Relaxed structures from a DFT study of gaseous AsOF3; name: trifluorooxoarsenic

They can include metastable forms and fragments. An ion may have rearranged or come apart. Learned potentials proposed many of the starting structures.

The neutral form of AsOF3 (1 As, 3 F and 1 O atoms, singlet), relaxed in ωB97X-D3(BJ):
5
pbc="F F F"
As 0.04 -0.156 -0.001
O 0.432 -1.693 -0.007
F 0.015 0.666 -1.468
F 0.99 0.905 0.895
F -1.478 0.278 0.581

The cation of AsOF3 (1 As, 3 F and 1 O atoms, charge +1, doublet), relaxed in ωB97X-D3(BJ):
5
pbc="F F F"
As -0.001 0.001 0.009
O 0.436 -1.664 0.114
F 0.022 0.407 -1.578
F 1.037 0.966 0.833
F -1.493 0.289 0.622

The anion of AsOF3 (1 As, 3 F and 1 O atoms, charge -1, doublet), relaxed in ωB97X-D3(BJ):
5
pbc="F F F"
As 0.259 0.027 -0.099
O 0.484 -1.579 0.055
F -0.288 0.331 -1.849
F 0.915 0.813 1.452
F -1.37 0.408 0.44
